Relaxed structures: C2/m Hf2Te(001) on I4/mmm WSi2(001)

4 cells of Hf2Te(001) on 11 of WSi2(001), with [010] along [120]; the film is strained by +4.7% and −4.7% in the plane and +0.6% along its normal. The learned potential PET-MAD placed the film on the substrate, for up to three pairs of terminations. DFT then relaxed up to 6 Å on each side of the interface, with the rest of the substrate held and the rest of the film rigid, and the same atoms of each slab alone.

The interface (64 Hf, 66 Si, 32 Te and 33 W atoms), relaxed in r2SCAN+rVV10:
195
Lattice="3.2036 6.4072 0 -12.8144 9.6108 0 0 0 44.8" pbc="T T F"
Si -1.596 1.6 7.206
Si -4.8 4.804 7.206
Si -1.596 4.804 7.206
Si 1.607 4.804 7.206
Si -8.003 8.007 7.206
Si -4.8 8.007 7.206
Si -1.596 8.007 7.206
Si -11.207 11.211 7.206
Si -8.003 11.211 7.206
Si -4.8 11.211 7.206
Si -8.003 14.414 7.206
W -3.201 3.203 8.483
W 0.003 3.203 8.483
W -6.405 6.407 8.483
W -3.201 6.406 8.483
W 0.003 6.407 8.483
W -12.812 9.61 8.483
W -9.608 9.61 8.483
W -6.405 9.61 8.483
W -3.201 9.61 8.483
W -9.608 12.814 8.483
W -6.405 12.814 8.483
Si -1.598 1.6 9.733
Si -4.802 4.804 9.733
Si -1.598 4.804 9.733
Si 1.605 4.804 9.733
Si -8.005 8.007 9.733
Si -4.802 8.007 9.733
Si -1.598 8.007 9.733
Si -11.209 11.211 9.733
Si -8.006 11.211 9.733
Si -4.802 11.211 9.733
Si -8.005 14.414 9.733
Si -3.202 3.203 11.038
Si 0.001 3.203 11.038
Si -6.406 6.406 11.038
Si -3.202 6.406 11.038
Si 0.001 6.406 11.038
Si -12.813 9.61 11.038
Si -9.61 9.61 11.038
Si -6.406 9.61 11.038
Si -3.202 9.61 11.038
Si -9.61 12.813 11.038
Si -6.406 12.813 11.038
W -1.602 1.602 12.328
W -4.805 4.805 12.328
W -1.602 4.805 12.328
W 1.602 4.805 12.328
W -8.009 8.009 12.328
W -4.805 8.009 12.328
W -1.602 8.009 12.328
W -11.213 11.213 12.328
W -8.009 11.213 12.328
W -4.805 11.213 12.328
W -8.009 14.416 12.328
Si -3.208 3.198 13.639
Si -0.011 3.202 13.628
Si -6.411 6.41 13.632
Si -3.205 6.401 13.637
Si -0.007 6.396 13.635
Si 3.201 6.408 13.628
Si -9.603 9.614 13.627
Si -6.407 9.619 13.625
Si -3.2 9.614 13.636
Si -9.604 12.818 13.63
Si -6.406 12.817 13.633
Si -1.618 1.59 14.942
Si 1.592 4.792 14.937
Si -4.806 8.002 14.91
Si -11.197 11.223 14.912
Si -4.797 11.223 14.939
Si -8.005 14.423 14.933
Si -4.81 4.811 14.953
Si -1.623 4.79 14.96
Si -8.01 8.02 14.955
Si -1.611 7.99 14.951
Si -7.99 11.23 14.957
W -0.017 3.162 16.17
W -6.439 6.419 16.233
W -3.223 6.415 16.214
W -12.794 9.619 16.157
W -9.617 9.624 16.186
W -6.361 9.648 16.238
W -3.204 9.599 16.184
W -9.591 12.832 16.225
W -6.412 12.839 16.195
W -3.207 3.198 16.253
W -0.035 6.346 16.263
Si 1.608 4.786 17.444
Si -4.853 8.023 17.394
Si -11.154 11.228 17.42
Si -1.681 1.503 17.465
Si -4.841 4.808 17.47
Si -1.597 7.972 17.474
Si -7.94 8.194 17.518
Si -4.848 11.338 17.506
Si -8.008 14.397 17.479
Si -1.552 4.636 17.584
Si -8.008 11.194 17.552
Hf -6.369 10.324 19.546
Hf 0.116 5.29 19.642
Hf -7.972 6.755 19.673
Hf -1.411 2.508 19.821
Te 2.938 6.123 19.938
Te -5.148 7.658 19.966
Te -3.262 10.713 19.958
Te -11.301 12.369 19.963
Te -0.923 7.922 20.48
Te -8.997 9.45 20.597
Te -7.461 12.733 20.639
Te -2.701 4.863 20.73
Hf -5.185 5.705 22.08
Hf -3.568 8.882 22.073
Hf -11.546 10.479 22.082
Hf -9.932 13.748 22.061
Hf -0.296 3.621 22.401
Hf 1.349 6.848 22.401
Hf -6.707 8.425 22.431
Hf -5.109 11.555 22.382
Hf -3.389 3.091 22.891
Hf -1.711 6.394 22.91
Hf -9.759 7.881 22.919
Hf -8.191 11.084 22.904
Hf -4.257 7.236 24.448
Hf -2.655 10.44 24.448
Hf -10.664 12.042 24.448
Hf -9.062 15.245 24.448
Hf -0.977 1.958 24.902
Hf 0.624 5.161 24.902
Hf -7.385 6.763 24.902
Hf -5.783 9.967 24.902
Hf -2.529 4.698 25.34
Hf -0.928 7.902 25.34
Hf -8.937 9.504 25.34
Hf -7.335 12.707 25.34
Te -5.05 5.644 26.74
Te -3.448 8.847 26.74
Te -11.457 10.449 26.74
Te -9.855 13.653 26.74
Te -2.641 2.739 27.446
Te -1.039 5.943 27.446
Te -9.048 7.544 27.446
Te -7.447 10.748 27.446
Hf 0.212 3.362 27.468
Hf 1.814 6.565 27.468
Hf -6.195 8.167 27.468
Hf -4.594 11.371 27.468
Hf -1.458 2.224 30.023
Te 1.394 2.846 30.043
Hf 0.144 5.428 30.023
Te 2.996 6.05 30.043
Hf -7.865 7.03 30.023
Te -5.013 7.652 30.043
Hf -6.263 10.233 30.023
Te -3.411 10.855 30.043
Te -2.607 4.745 30.754
Te -1.006 7.949 30.754
Te -9.014 9.55 30.754
Te -7.413 12.754 30.754
Hf -5.131 5.696 32.154
Hf -3.529 8.9 32.154
Hf -11.538 10.502 32.154
Hf -9.936 13.705 32.154
Hf -0.271 3.637 32.593
Hf 1.33 6.841 32.593
Hf -6.679 8.443 32.593
Hf -5.077 11.646 32.593
Hf -3.404 3.159 33.044
Hf -1.802 6.363 33.044
Hf -9.811 7.965 33.044
Hf -8.209 11.168 33.044
Hf -4.257 7.272 34.556
Hf -2.655 10.476 34.556
Hf -10.664 12.078 34.556
Hf -9.063 15.281 34.556
Hf -0.965 1.984 34.977
Hf 0.637 5.187 34.977
Hf -7.372 6.789 34.977
Hf -5.77 9.993 34.977
Hf -2.486 4.68 35.452
Hf -0.884 7.884 35.452
Hf -8.893 9.486 35.452
Hf -7.291 12.69 35.452
Te -4.991 5.627 36.907
Te -3.39 8.831 36.907
Te -11.399 10.433 36.907
Te -9.797 13.636 36.907
Hf 0.223 3.388 37.258
Hf 1.825 6.592 37.258
Hf -6.184 8.193 37.258
Hf -4.582 11.397 37.258
Te -2.553 2.739 37.65
Te -0.951 5.943 37.65
Te -8.96 7.545 37.65
Te -7.358 10.748 37.65

The strained slab of C2/m Hf2Te(001) alone (64 Hf and 32 Te atoms), relaxed in r2SCAN+rVV10:
96
Lattice="3.2036 6.4072 0 -12.8144 9.6108 0 0 0 32" pbc="T T F"
Te 1.216 2.858 7.094
Te 2.815 6.063 7.094
Te -5.194 7.665 7.093
Te -3.589 10.866 7.094
Hf -1.591 2.227 7.381
Hf 0.01 5.426 7.384
Hf -8 7.027 7.382
Hf -6.395 10.236 7.382
Te -2.78 4.782 7.868
Te -1.176 7.986 7.865
Te -9.185 9.587 7.866
Te -7.586 12.792 7.868
Hf -5.316 5.741 9.306
Hf -3.714 8.944 9.305
Hf -11.723 10.546 9.306
Hf -10.121 13.75 9.305
Hf -0.452 3.648 9.71
Hf 1.151 6.857 9.708
Hf -6.859 8.457 9.708
Hf -5.257 11.659 9.71
Hf -3.499 3.139 10.182
Hf -1.896 6.343 10.182
Hf -9.905 7.945 10.182
Hf -8.304 11.148 10.182
Hf -4.339 7.237 11.706
Hf -2.737 10.44 11.706
Hf -10.746 12.042 11.706
Hf -9.144 15.246 11.706
Hf -1.059 1.958 12.159
Hf 0.543 5.162 12.159
Hf -7.466 6.764 12.159
Hf -5.864 9.967 12.159
Hf -2.611 4.699 12.598
Hf -1.009 7.902 12.598
Hf -9.018 9.504 12.598
Hf -7.416 12.708 12.598
Te -5.131 5.644 13.997
Te -3.529 8.848 13.997
Te -11.538 10.45 13.997
Te -9.937 13.653 13.997
Te -2.723 2.739 14.704
Hf 0.13 3.362 14.726
Te -1.121 5.943 14.704
Hf 1.732 6.566 14.726
Te -9.13 7.545 14.704
Hf -6.277 8.168 14.726
Te -7.528 10.748 14.704
Hf -4.675 11.371 14.726
Hf -1.539 2.225 17.28
Te 1.313 2.847 17.3
Hf 0.063 5.428 17.28
Te 2.915 6.051 17.3
Hf -7.947 7.03 17.28
Te -5.094 7.652 17.3
Hf -6.345 10.234 17.28
Te -3.493 10.856 17.3
Te -2.689 4.745 18.012
Te -1.087 7.949 18.012
Te -9.096 9.551 18.012
Te -7.494 12.754 18.012
Hf -5.212 5.697 19.411
Hf -3.611 8.9 19.411
Hf -11.62 10.502 19.411
Hf -10.018 13.706 19.411
Hf -0.353 3.638 19.851
Hf 1.249 6.841 19.851
Hf -6.76 8.443 19.851
Hf -5.158 11.647 19.851
Hf -3.485 3.16 20.302
Hf -1.883 6.363 20.302
Hf -9.892 7.965 20.302
Hf -8.29 11.169 20.302
Hf -4.339 7.272 21.813
Hf -2.737 10.476 21.813
Hf -10.746 12.078 21.813
Hf -9.144 15.281 21.813
Hf -1.047 1.984 22.235
Hf 0.555 5.188 22.235
Hf -7.454 6.789 22.235
Hf -5.852 9.993 22.235
Hf -2.567 4.681 22.709
Hf -0.965 7.884 22.709
Hf -8.974 9.486 22.709
Hf -7.373 12.69 22.709
Te -5.073 5.628 24.165
Te -3.471 8.831 24.165
Te -11.48 10.433 24.165
Te -9.878 13.637 24.165
Hf 0.142 3.388 24.515
Hf 1.744 6.592 24.515
Hf -6.265 8.194 24.515
Hf -4.664 11.397 24.515
Te -2.634 2.74 24.907
Te -1.032 5.943 24.907
Te -9.041 7.545 24.907
Te -7.439 10.749 24.907
